Relaxed structures from a DFT study of these cases:
- a regular C-C bond with added 2 H near the interface of SiO2 on the polar faces of 4H-SiC (model 4)
- a regular C-C bond near the interface of SiO2 on the polar faces of 4H-SiC (model 4)

They can include metastable forms and reference structures, such as a clean host or a free molecule. Learned potentials proposed many of the starting structures, and made any amorphous part.

A periodic cell (C92H10O62Si118), relaxed in r2SCAN:
282
Lattice="11.0972 0 0 -0.4268 11.089 0 -0.2095 -0.4619 25.8273" pbc="T T T"
C 8.884 4.119 0.643
C 10.214 9.212 0.554
C 1.645 0.392 0.71
C 9.738 1.121 0.717
C 6.712 1.916 0.687
C 0.762 3.327 0.711
C 7.176 9.963 0.681
C 4.18 10.665 0.74
C 3.768 2.573 0.828
C 5.921 4.714 0.809
C 2.946 5.532 0.777
C -0.043 6.277 0.76
C 8.047 7.03 0.787
C 5.07 7.735 0.824
C 2.182 8.559 0.765
Si 6.315 0.151 1.255
Si 0.352 1.606 1.344
Si 8.451 2.37 1.296
Si 10.594 4.567 1.34
Si 1.681 6.786 1.305
Si 9.771 7.518 1.307
Si 0.805 9.746 1.311
Si 8.92 10.457 1.255
Si 3.349 0.841 1.375
Si 2.479 3.816 1.355
Si 7.628 5.303 1.37
Si 4.644 6.005 1.362
Si 6.771 8.237 1.379
Si 5.445 3.055 1.515
Si 3.842 8.97 1.513
C 6.35 0.128 3.194
C 0.367 1.598 3.234
C 8.472 2.349 3.21
C 10.606 4.557 3.235
C 1.665 6.79 3.221
C 9.768 7.524 3.215
C 0.798 9.726 3.216
C 8.914 10.461 3.18
C 3.357 0.847 3.266
C 5.478 3.06 3.349
C 2.493 3.813 3.256
C 7.626 5.294 3.26
C 4.657 6.018 3.264
C 6.777 8.256 3.262
C 3.811 8.988 3.347
Si 9.753 1.104 3.837
Si -0.05 6.291 3.847
Si 10.186 9.239 3.847
Si 7.203 9.985 3.843
Si 1.646 0.363 3.868
Si 6.781 1.833 3.884
Si 3.761 2.574 3.912
Si 0.786 3.324 3.87
Si 8.906 4.062 3.87
Si 5.926 4.799 3.91
Si 2.934 5.542 3.867
Si 8.064 7.025 3.868
Si 5.086 7.744 3.914
Si 2.079 8.499 3.885
Si 4.231 10.728 3.896
C 9.756 1.104 5.736
C -0.054 6.284 5.741
C 10.187 9.244 5.74
C 7.2 9.984 5.742
C 1.651 0.367 5.759
C 6.781 1.837 5.772
C 3.778 2.579 5.787
C 0.791 3.32 5.758
C 8.91 4.057 5.757
C 5.927 4.802 5.784
C 2.933 5.542 5.755
C 8.059 7.022 5.755
C 5.074 7.757 5.787
C 2.075 8.502 5.768
C 4.224 10.727 5.779
Si 8.06 0.608 6.394
Si 5.071 1.354 6.418
Si 2.072 2.096 6.405
Si 10.185 2.824 6.393
Si 7.209 3.565 6.402
Si 4.212 4.307 6.397
Si 1.223 5.047 6.38
Si 9.337 5.785 6.381
Si 6.351 6.529 6.402
Si 3.359 7.264 6.398
Si 0.366 8.009 6.385
Si 8.478 8.753 6.376
Si 5.499 9.491 6.408
Si 2.511 10.229 6.398
Si 10.612 10.968 6.38
C -0.053 -0.113 8.273
C 8.06 0.607 8.285
C 5.074 1.351 8.317
C 2.082 2.105 8.298
C 10.187 2.822 8.298
C 7.211 3.567 8.295
C 4.218 4.303 8.282
C 1.223 5.044 8.268
C 9.332 5.785 8.273
C 6.34 6.536 8.281
C 3.357 7.259 8.29
C 0.366 8.011 8.279
C 8.474 8.755 8.269
C 5.493 9.493 8.312
C 2.511 10.23 8.292
Si 1.659 0.382 8.905
Si 9.757 1.095 8.928
Si 6.792 1.838 8.922
Si 3.795 2.587 8.933
Si 0.793 3.332 8.926
Si 8.918 4.063 8.924
Si 5.925 4.808 8.894
Si 2.932 5.52 8.901
Si -0.055 6.273 8.887
Si 8.046 7.026 8.882
Si 5.059 7.765 8.924
Si 2.082 8.498 8.902
Si 10.18 9.256 8.887
Si 7.206 9.983 8.932
Si 4.209 10.718 8.956
C 8.041 7.033 10.747
C 1.664 0.395 10.778
C 9.75 1.086 10.83
C 6.808 1.836 10.801
C 3.823 2.588 10.833
C 0.79 3.334 10.825
C 8.922 4.071 10.827
C 5.929 4.818 10.762
C 2.932 5.497 10.779
C -0.05 6.274 10.761
C 5.049 7.766 10.82
C 2.08 8.492 10.782
C 10.182 9.261 10.761
C 7.2 9.986 10.835
C 4.201 10.717 10.876
Si 9.762 7.522 11.322
Si 0.357 1.598 11.418
Si 5.563 3.092 11.403
Si 7.627 5.316 11.4
Si 4.625 6.023 11.401
Si 1.667 6.744 11.373
Si 6.769 8.258 11.429
Si 0.802 9.75 11.358
Si 6.349 0.133 11.484
Si 3.354 0.895 11.49
Si 8.503 2.345 11.473
Si 2.513 3.766 11.472
Si 10.619 4.588 11.487
Si 3.756 8.981 11.498
Si 8.906 10.444 11.505
C 9.756 7.52 13.137
C 1.699 6.679 13.219
C 0.802 9.749 13.197
C 0.324 1.586 13.277
C 5.739 3.142 13.253
C 7.621 5.349 13.28
C 4.598 6.009 13.274
C 6.766 8.25 13.322
C 6.335 0.154 13.389
C 3.271 0.955 13.425
C 8.54 2.36 13.394
C 2.47 3.648 13.397
H 4.748 2.843 13.511
C 10.597 4.635 13.483
C 3.727 8.983 13.477
C 8.897 10.401 13.525
Si 8.12 7.051 13.821
Si 1.57 0.332 13.885
Si 5.922 4.853 13.876
Si 2.922 5.426 13.908
Si -0.009 6.481 13.938
Si 5.075 7.705 13.939
Si 1.889 8.412 13.946
Si 10.324 9.089 13.945
Si 9.765 1.081 13.987
Si 6.857 1.873 13.995
Si 0.712 3.299 13.976
Si 8.857 4.14 14.006
Si 4.163 10.774 14.006
Si 7.113 9.944 14.058
C 3.115 2.38 14.17
H 3.995 2.655 14.746
H 2.468 2.192 15.018
C 0.358 8.007 15.167
O 8.439 7.002 15.438
O 1.355 0.396 15.535
O 5.698 4.912 15.507
O 2.832 5.417 15.539
O 9.938 1.139 15.639
O 6.959 1.931 15.635
O 0.657 3.018 15.626
O 8.596 4.365 15.633
O 5.354 7.501 15.556
O 4.236 10.697 15.647
O 6.746 9.862 15.688
Si 0.329 1.506 16.188
H 0.356 8.055 16.249
Si 8.461 5.758 16.485
Si 5.618 6.203 16.509
Si 5.446 10.222 16.627
Si 2.903 5.495 17.145
Si 6.74 1.859 17.232
O 7.053 6.032 17.301
O 9.793 5.739 17.391
O 1.451 6.112 17.549
O 4.323 6.246 17.491
O 6.268 0.366 17.583
O 5.525 2.872 17.56
O 0.484 1.45 17.771
O 4.863 9.194 17.76
O 3.184 4.1 17.919
O 8.023 2.05 18.221
Si -0.025 6.208 18.24
O -0.365 7.76 18.585
Si 4.475 3.425 18.651
Si 0.216 0.872 19.249
O 10.48 10.378 19.168
Si 4.577 9.601 19.316
O 3.933 -0.283 19.474
O 3.776 2.263 19.48
O 0.043 5.233 19.553
Si -0.026 8.947 19.631
O 5.393 4.311 19.674
Si 8.488 1.978 19.791
O 1.577 9.002 19.755
O 10.106 1.775 19.858
O 5.963 9.962 20.006
O 1.588 0.944 20.107
Si 3.207 0.961 20.194
O 2.245 6.46 20.234
O 4.022 8.344 20.183
O 7.916 3.384 20.405
Si 2.522 8.014 20.621
O 7.92 0.764 20.719
Si 1.08 5.445 20.761
Si 6.431 3.891 20.862
O 8.268 9.291 20.947
O 10.581 8.478 21.104
Si 7.061 10.341 21.084
O 1.811 4.147 21.405
O 5.794 2.598 21.591
O 8.564 6.754 21.723
O 3.637 1.08 21.764
Si 9.153 8.26 21.806
O 6.529 5.143 21.878
O 0.391 6.167 22.038
O 2.14 8.209 22.201
Si 4.567 2.158 22.523
O 6.546 10.072 22.602
Si 7.482 6.106 22.75
Si 2.444 4.37 22.903
O 3.785 3.507 22.961
Si 1.387 7.021 23.029
O 2.615 5.952 23.298
O 6.63 7.378 23.379
O 9.184 8.558 23.413
Si 6.244 8.947 23.735
O 5.204 1.536 23.886
O 8.235 5.174 23.886
O 4.636 9.032 23.949
O 7.652 2.548 24.046
O 2.968 -0.344 24.142
O 0.996 1.434 24.108
O 10.119 3.252 24.091
O 1.467 3.933 24.088
O -0.021 10.062 24.074
O 0.331 7.468 24.174
Si 10.376 8.68 24.517
Si 8.651 3.731 24.576
Si 1.472 0.005 24.68
Si 0.471 2.847 24.692
Si 6.271 2.275 24.86
Si 3.465 9.627 24.876
O 7.037 9.469 25.052
O 5.741 3.836 25.217
O 2.452 8.33 25.202
H 9.537 0.671 25.444
H 2.773 5.08 25.514
H -0.254 5.798 25.493
H 7.799 6.569 25.524
H 3.623 2.124 25.562
H 4.8 7.279 25.558

A periodic cell (C92H10O62Si118, charge -2), relaxed in r2SCAN:
282
Lattice="11.0972 0 0 -0.4268 11.089 0 -0.2095 -0.4619 25.8273" pbc="T T T"
C 10.205 9.215 0.549
C 8.878 4.12 0.638
C 1.639 0.393 0.703
C 9.731 1.121 0.714
C 6.703 1.915 0.675
C 0.756 3.329 0.702
C 7.173 9.956 0.706
C 4.175 10.666 0.733
C 3.761 2.575 0.82
C 5.913 4.715 0.799
C 2.94 5.535 0.769
C -0.05 6.279 0.756
C 8.039 7.033 0.785
C 5.068 7.738 0.822
C 2.179 8.561 0.757
Si 6.309 0.151 1.26
Si 0.345 1.608 1.344
Si 8.443 2.371 1.296
Si 10.588 4.57 1.341
Si 1.674 6.789 1.304
Si 9.763 7.521 1.31
Si 0.799 9.747 1.309
Si 8.915 10.459 1.269
Si 3.343 0.843 1.375
Si 2.473 3.818 1.354
Si 7.62 5.304 1.368
Si 4.638 6.007 1.361
Si 6.765 8.235 1.398
Si 5.439 3.057 1.512
Si 3.837 8.973 1.512
C 6.345 0.133 3.191
C 0.36 1.603 3.227
C 8.465 2.353 3.204
C 2.486 3.817 3.248
C 10.599 4.561 3.228
C 1.659 6.795 3.213
C 9.761 7.529 3.211
C 0.792 9.73 3.207
C 8.91 10.466 3.182
C 3.351 0.851 3.258
C 5.473 3.064 3.34
C 7.62 5.298 3.253
C 4.651 6.022 3.257
C 6.771 8.258 3.269
C 3.806 8.992 3.34
Si 9.747 1.109 3.845
Si -0.056 6.296 3.85
Si 1.639 0.368 3.871
Si 6.775 1.838 3.889
Si 3.756 2.579 3.915
Si 0.78 3.329 3.874
Si 8.899 4.066 3.873
Si 5.92 4.803 3.913
Si 2.928 5.547 3.869
Si 8.059 7.028 3.877
Si 5.08 7.748 3.919
Si 2.072 8.505 3.886
Si 10.182 9.244 3.854
Si 7.198 9.99 3.853
Si 4.225 10.732 3.9
C 9.75 1.111 5.733
C 0.785 3.327 5.75
C 2.927 5.551 5.745
C -0.06 6.291 5.732
C 10.182 9.252 5.736
C 7.195 9.993 5.739
C 1.645 0.375 5.75
C 6.775 1.845 5.768
C 3.772 2.585 5.778
C 8.902 4.064 5.75
C 5.922 4.808 5.778
C 8.054 7.027 5.752
C 5.07 7.765 5.779
C 2.069 8.512 5.758
C 4.22 10.734 5.771
Si 11.035 -0.111 6.39
Si 8.053 0.617 6.406
Si 5.065 1.361 6.428
Si 2.067 2.104 6.411
Si 10.178 2.833 6.4
Si 7.203 3.571 6.413
Si 4.206 4.314 6.403
Si 1.217 5.056 6.382
Si 9.332 5.791 6.388
Si 6.345 6.535 6.409
Si 3.354 7.276 6.397
Si 0.361 8.017 6.39
Si 8.473 8.76 6.384
Si 5.494 9.499 6.416
Si 2.506 10.24 6.404
C -0.056 -0.101 8.273
C 8.053 0.618 8.288
C 5.067 1.361 8.311
C 2.075 2.116 8.287
C 10.177 2.833 8.287
C 7.204 3.574 8.297
C 4.212 4.312 8.272
C 1.218 5.057 8.255
C 9.325 5.793 8.269
C 6.334 6.543 8.277
C 3.355 7.279 8.268
C 0.36 8.021 8.271
C 8.468 8.763 8.264
C 5.492 9.505 8.305
C 2.509 10.246 8.283
Si 1.662 0.398 8.925
Si 9.751 1.108 8.942
Si 6.778 1.846 8.946
Si 0.786 3.343 8.929
Si 8.912 4.071 8.94
Si 5.915 4.814 8.907
Si 2.931 5.544 8.895
Si -0.06 6.282 8.896
Si 8.038 7.032 8.892
Si 5.054 7.779 8.931
Si 2.081 8.516 8.902
Si 10.174 9.265 8.893
Si 7.201 9.992 8.945
Si 3.785 2.595 8.953
Si 4.207 10.731 8.975
C 2.934 5.54 10.736
C 8.033 7.038 10.748
C 1.672 0.412 10.785
C 9.743 1.104 10.831
C 6.788 1.843 10.82
C 3.8 2.606 10.824
C 0.779 3.348 10.794
C 8.916 4.082 10.83
C 5.919 4.823 10.763
C -0.057 6.283 10.756
C 5.05 7.785 10.809
C 2.078 8.517 10.759
C 10.173 9.271 10.752
C 7.202 9.995 10.835
C 4.203 10.732 10.867
Si 9.756 7.531 11.328
Si 0.799 9.767 11.35
Si 0.363 1.625 11.418
Si 5.516 3.097 11.421
Si 7.614 5.317 11.411
Si 4.617 6.043 11.397
Si 1.664 6.774 11.362
Si 6.765 8.271 11.437
Si 6.337 0.125 11.515
Si 8.481 2.357 11.486
Si 2.493 3.827 11.485
Si 10.627 4.591 11.512
Si 3.752 9 11.519
Si 8.908 10.462 11.514
Si 3.373 0.912 11.567
C 9.731 7.528 13.137
C 1.67 6.782 13.189
C 0.763 9.766 13.168
C 0.308 1.634 13.263
C 5.613 3.127 13.277
C 2.391 3.898 13.263
C 7.59 5.34 13.288
C 4.596 6.028 13.261
C 6.768 8.261 13.326
C 6.348 0.119 13.414
C 3.254 0.763 13.417
C 8.472 2.375 13.393
H 4.561 2.96 13.512
C 10.588 4.632 13.505
C 3.736 8.946 13.453
C 8.913 10.433 13.528
Si 1.546 0.353 13.836
Si 2.876 5.496 13.84
Si 8.101 7.047 13.818
Si 0.844 3.331 13.942
Si 5.873 4.838 13.869
Si -0.009 6.501 13.923
Si 5.063 7.709 13.932
Si 1.889 8.467 13.917
Si 10.32 9.103 13.934
Si 9.753 1.141 13.981
Si 6.764 1.858 14.012
Si 8.848 4.139 14.005
Si 7.152 9.949 14.071
Si 4.192 10.749 14.157
C 3.909 1.296 14.764
H 4.135 2.342 14.899
C 0.355 8.038 15.157
O 8.43 6.999 15.439
O 1.27 0.329 15.484
O 5.683 4.892 15.511
O 2.811 5.537 15.496
H 3.274 1.014 15.6
O 9.947 1.275 15.631
O 7.008 1.93 15.645
O 0.845 3.011 15.598
O 8.6 4.361 15.644
O 5.417 7.486 15.551
O 6.929 9.844 15.739
O 4.314 10.03 15.688
Si 0.383 1.54 16.128
H 0.347 8.094 16.238
Si 8.461 5.754 16.474
Si 5.63 6.187 16.498
Si 5.571 10.01 16.656
Si 2.913 5.51 17.085
Si 6.704 1.778 17.206
O 7.059 6.009 17.309
O 9.791 5.762 17.398
O 6.145 0.307 17.492
O 4.332 6.243 17.484
O 5.551 2.846 17.58
O 1.472 6.119 17.566
O 0.544 1.455 17.725
O 3.193 4.103 17.862
O 5.166 9.063 17.953
Si -0.012 6.234 18.211
O 7.967 1.891 18.255
Si 4.47 3.431 18.608
O -0.337 7.788 18.577
Si 0.241 0.899 19.191
O 10.482 10.405 19.155
O 3.901 -0.292 19.35
Si 4.627 9.645 19.367
O 3.768 2.284 19.467
O 0.048 5.283 19.552
Si -0.024 8.976 19.619
O 5.374 4.317 19.66
O 10.138 1.824 19.791
Si 8.512 1.959 19.783
O 1.574 9.034 19.807
Si 3.217 0.949 20.126
O 1.597 0.951 20.085
O 5.847 10.244 20.198
O 2.274 6.503 20.265
O 4.044 8.425 20.283
O 7.915 3.379 20.355
Si 1.089 5.49 20.747
Si 2.536 8.058 20.662
O 8.083 0.781 20.838
Si 6.431 3.885 20.817
O 8.154 9.224 20.933
O 10.536 8.522 21.085
Si 7.08 10.404 21.17
O 1.797 4.174 21.385
O 5.812 2.589 21.565
O 3.678 1.035 21.702
O 8.579 6.732 21.726
Si 9.121 8.256 21.787
O 6.537 5.128 21.855
O 0.393 6.199 22.032
O 2.138 8.23 22.244
Si 4.572 2.136 22.473
Si 7.478 6.094 22.735
O 6.627 10.119 22.703
O 3.768 3.479 22.906
Si 2.438 4.364 22.878
Si 1.386 7.026 23.042
O 2.609 5.943 23.299
O 6.627 7.376 23.354
O 9.175 8.565 23.396
Si 6.262 8.942 23.757
O 5.199 1.54 23.858
O 8.221 5.169 23.884
O 4.65 9.047 23.945
O 7.645 2.547 24.043
O 2.964 -0.343 24.137
O 0.98 1.427 24.103
O 10.114 3.256 24.086
O 1.47 3.916 24.067
O -0.023 10.054 24.068
O 0.318 7.462 24.184
Si 10.361 8.679 24.511
Si 8.643 3.728 24.576
Si 1.466 0.002 24.678
Si 0.466 2.845 24.687
Si 6.256 2.273 24.847
Si 3.466 9.629 24.871
O 7.055 9.407 25.087
O 5.726 3.835 25.204
O 2.452 8.33 25.191
H 9.528 0.665 25.441
H 2.767 5.082 25.506
H -0.264 5.8 25.489
H 7.785 6.58 25.523
H 3.615 2.125 25.553
H 4.807 7.283 25.557

A periodic cell (C92H10O62Si118, charge -1, net moment 1 μB), relaxed in r2SCAN:
282
Lattice="11.0972 0 0 -0.4268 11.089 0 -0.2095 -0.4619 25.8273" pbc="T T T"
C 10.212 9.215 0.548
C 8.883 4.122 0.637
C 1.645 0.394 0.703
C 9.737 1.124 0.712
C 6.71 1.917 0.678
C 0.761 3.33 0.703
C 7.176 9.962 0.687
C 4.18 10.668 0.734
C 3.767 2.576 0.821
C 5.919 4.716 0.801
C 2.945 5.535 0.77
C -0.044 6.28 0.754
C 8.045 7.034 0.782
C 5.071 7.739 0.819
C 2.183 8.562 0.757
Si 6.314 0.153 1.254
Si 0.35 1.609 1.341
Si 8.449 2.373 1.294
Si 10.593 4.57 1.337
Si 1.68 6.79 1.301
Si 9.769 7.522 1.305
Si 0.804 9.749 1.306
Si 8.92 10.46 1.258
Si 3.348 0.844 1.372
Si 2.478 3.819 1.352
Si 7.626 5.306 1.366
Si 4.644 6.008 1.358
Si 6.77 8.239 1.383
Si 5.444 3.058 1.51
Si 3.842 8.974 1.51
C 6.349 0.132 3.19
C 0.364 1.602 3.227
C 8.47 2.352 3.205
C 2.491 3.816 3.248
C 10.603 4.56 3.228
C 1.663 6.795 3.213
C 9.765 7.529 3.209
C 0.796 9.73 3.208
C 8.913 10.465 3.178
C 3.355 0.85 3.259
C 5.477 3.063 3.342
C 7.624 5.298 3.253
C 4.656 6.022 3.257
C 6.776 8.259 3.261
C 3.81 8.991 3.341
Si 9.751 1.107 3.839
Si -0.053 6.295 3.844
Si 10.185 9.244 3.848
Si 7.202 9.989 3.846
Si 1.643 0.367 3.866
Si 6.778 1.837 3.886
Si 3.759 2.577 3.911
Si 0.784 3.328 3.868
Si 8.903 4.065 3.869
Si 5.924 4.802 3.909
Si 2.933 5.546 3.863
Si 8.063 7.028 3.869
Si 5.086 7.748 3.912
Si 2.076 8.504 3.881
Si 4.229 10.732 3.896
C 9.753 1.107 5.734
C 0.787 3.324 5.749
C 2.931 5.547 5.745
C -0.058 6.289 5.731
C 10.184 9.25 5.736
C 7.199 9.99 5.74
C 1.648 0.372 5.751
C 6.778 1.841 5.77
C 3.775 2.582 5.779
C 8.904 4.061 5.751
C 5.924 4.805 5.777
C 8.057 7.025 5.75
C 5.075 7.763 5.779
C 2.072 8.51 5.758
C 4.223 10.732 5.774
Si 11.038 -0.114 6.386
Si 8.057 0.614 6.402
Si 5.067 1.359 6.425
Si 2.069 2.1 6.404
Si 10.179 2.829 6.393
Si 7.204 3.568 6.409
Si 4.209 4.31 6.397
Si 1.219 5.053 6.373
Si 9.333 5.788 6.381
Si 6.349 6.531 6.403
Si 3.358 7.273 6.388
Si 0.363 8.014 6.382
Si 8.476 8.756 6.379
Si 5.498 9.497 6.411
Si 2.509 10.238 6.398
C -0.05 -0.106 8.278
C 8.056 0.615 8.29
C 5.066 1.357 8.317
C 2.074 2.111 8.288
C 10.177 2.828 8.287
C 7.203 3.568 8.297
C 4.213 4.305 8.273
C 1.219 5.052 8.252
C 9.327 5.787 8.267
C 6.337 6.534 8.275
C 3.359 7.275 8.265
C 0.363 8.015 8.269
C 8.472 8.758 8.266
C 5.493 9.502 8.309
C 2.511 10.241 8.285
Si 1.666 0.393 8.921
Si 9.754 1.103 8.938
Si 6.78 1.843 8.947
Si 3.784 2.59 8.944
Si 0.782 3.338 8.914
Si 8.909 4.066 8.933
Si 5.915 4.805 8.909
Si 2.933 5.54 8.876
Si -0.06 6.276 8.883
Si 8.041 7.025 8.886
Si 5.061 7.771 8.917
Si 2.081 8.509 8.889
Si 10.179 9.26 8.888
Si 7.207 9.989 8.938
Si 4.207 10.727 8.97
C 2.935 5.538 10.726
C 8.037 7.026 10.746
C 1.682 0.406 10.798
C 9.751 1.098 10.835
C 6.784 1.835 10.82
C 3.794 2.6 10.835
C 0.772 3.342 10.792
C 8.909 4.074 10.829
C 5.911 4.809 10.767
C -0.057 6.276 10.752
C 5.058 7.772 10.802
C 2.08 8.506 10.756
C 10.183 9.264 10.756
C 7.209 9.987 10.835
C 4.201 10.723 10.884
Si 1.661 6.765 11.346
Si 9.757 7.523 11.321
Si 0.369 1.611 11.418
Si 2.493 3.829 11.414
Si 7.604 5.304 11.419
Si 4.626 6.027 11.386
Si 6.776 8.26 11.426
Si 0.807 9.759 11.35
Si 6.352 0.127 11.496
Si 8.481 2.35 11.487
Si 5.517 3.088 11.49
Si 10.612 4.587 11.492
Si 3.759 8.971 11.48
Si 8.915 10.454 11.508
Si 3.38 0.916 11.563
C 9.75 7.522 13.133
C 2.312 3.967 13.222
C 1.673 6.757 13.182
C 0.795 9.753 13.178
C 0.367 1.599 13.275
C 5.719 3.124 13.265
C 7.6 5.348 13.294
C 4.61 6.012 13.254
C 6.785 8.252 13.317
C 6.352 0.114 13.401
C 8.537 2.35 13.396
C 3.744 8.892 13.43
C 3.345 0.767 13.531
C 10.589 4.627 13.496
C 8.927 10.416 13.532
Si 8.119 7.04 13.818
Si 1.587 0.311 13.889
Si 5.871 4.783 13.873
Si 2.91 5.542 13.861
Si -0.009 6.486 13.923
Si 5.101 7.673 13.914
Si 1.884 8.436 13.926
Si 10.331 9.09 13.935
Si 9.788 1.11 13.989
Si 6.811 1.883 13.977
Si 0.775 3.31 13.961
Si 8.837 4.134 14.005
Si 4.211 10.603 13.991
Si 7.154 9.94 14.061
H 3.189 2.773 14.489
C 3.616 1.794 14.684
H 4.661 2.026 14.826
C 0.365 8.016 15.159
O 8.449 7.007 15.438
O 1.308 0.321 15.529
O 5.683 4.917 15.514
O 2.823 5.495 15.5
O 5.372 7.513 15.544
O 9.97 1.233 15.639
H 3.238 1.395 15.621
O 7 1.907 15.627
O 0.833 2.997 15.603
O 8.597 4.363 15.642
O 4.279 10.438 15.63
O 6.846 9.841 15.71
Si 0.389 1.52 16.164
H 0.353 8.069 16.24
Si 8.46 5.761 16.477
Si 5.623 6.21 16.496
Si 5.512 10.128 16.624
Si 2.915 5.509 17.101
Si 6.746 1.818 17.206
O 7.056 6.042 17.3
O 9.791 5.751 17.395
O 6.227 0.336 17.541
O 1.463 6.106 17.549
O 4.324 6.265 17.48
O 5.558 2.853 17.563
O 0.54 1.467 17.755
O 4.978 9.132 17.819
O 3.21 4.103 17.86
O 8.019 1.973 18.225
Si -0.016 6.219 18.221
Si 4.487 3.429 18.612
O -0.342 7.775 18.574
Si 0.241 0.889 19.222
O 10.494 10.395 19.154
Si 4.6 9.623 19.324
O 3.924 -0.278 19.405
O 3.773 2.283 19.459
O 0.049 5.259 19.55
Si -0.016 8.963 19.618
O 5.393 4.317 19.654
O 10.132 1.799 19.827
Si 8.51 1.971 19.78
O 1.585 9.02 19.771
O 1.601 0.95 20.102
O 5.927 10.081 20.069
Si 3.221 0.965 20.155
O 2.264 6.482 20.243
O 4.038 8.386 20.222
O 7.924 3.386 20.368
Si 2.535 8.036 20.635
O 7.999 0.777 20.771
Si 6.439 3.894 20.828
Si 1.089 5.469 20.751
O 8.231 9.263 20.935
O 10.572 8.5 21.088
Si 7.077 10.37 21.114
O 1.809 4.162 21.392
O 5.812 2.602 21.57
O 3.671 1.065 21.726
O 8.581 6.746 21.72
Si 9.15 8.26 21.793
O 6.541 5.142 21.854
O 0.398 6.184 22.032
O 2.145 8.221 22.215
Si 4.581 2.155 22.492
O 6.583 10.094 22.637
Si 7.486 6.104 22.735
O 3.786 3.501 22.927
Si 2.447 4.369 22.887
Si 1.392 7.026 23.031
O 2.617 5.95 23.296
O 6.633 7.38 23.36
O 9.186 8.564 23.4
Si 6.254 8.947 23.738
O 5.209 1.543 23.866
O 8.23 5.174 23.88
O 4.645 9.041 23.943
O 7.654 2.549 24.042
O 2.97 -0.339 24.136
O 0.988 1.432 24.102
O 10.122 3.262 24.085
O 1.478 3.922 24.074
O -0.016 10.059 24.067
O 0.33 7.466 24.175
Si 10.374 8.681 24.512
Si 8.651 3.733 24.573
Si 1.472 0.006 24.676
Si 0.472 2.849 24.686
Si 6.269 2.277 24.851
Si 3.468 9.631 24.87
O 7.047 9.446 25.061
O 5.738 3.838 25.207
O 2.454 8.333 25.192
H 9.534 0.67 25.44
H 2.772 5.082 25.507
H -0.258 5.801 25.487
H 7.795 6.575 25.519
H 3.622 2.126 25.554
H 4.805 7.283 25.554
